Computed properties of Cu3Zn3P4 (P-43m)

The formula and the starting structure were drawn at random, so another structure may well be more stable.

The geometry is from PBEsol (VASP, 500 eV cutoff) under symmetry constraints. Values from the machine-learned potential PET-OMAD-S follow a separate relaxation.

Computing times, on virtual CPUs of a shared server
Method | k-points | One run
PBEsol (VASP) | 6×6×6 | 2.4 min on 1 CPU
TPSS (VASP) | 6×6×6 | 5.3 min on 2 CPUs
PET-OMAD-S | n/a | under 1 s on 1 CPU
One run is the wall time to compute the 10-atom cell from scratch, at fixed geometry with those k-points, plus any analysis of its bands, orbitals and charges, which differs between methods.

The density of states is a broadened average over interpolated bands, and can be 20% or more from the value at the Fermi level itself. The formation energy's elemental references include orthorhombic P.

Property | Method and value
Formation energy (eV/atom) | PBEsol gives 0.032, PET-OMAD-S gives 0.042
Volume per atom (Å³) | PBEsol gives 16.18, PET-OMAD-S gives 16.15
Bulk modulus (GPa) | PET-OMAD-S gives 97
Density of states at E_F (states/eV per atom) | PBEsol gives 0.39

It has no band gap in PBEsol, and the states at the Fermi level are mainly P p and Cu d.

At 0 K, PET-OMAD-S finds it unstable, with imaginary vibration in a supercell of 80 atoms (down to 42i cm⁻¹). In PBEsol it is unstable against its elements.

The crystal is cubic, P-43m (No. 215), with a = 5.449 Å. Its sites are P 4e (0.232, 0.232, 0.232); Cu 3d (0, 0, 1/2); Zn 3c (0, 1/2, 1/2).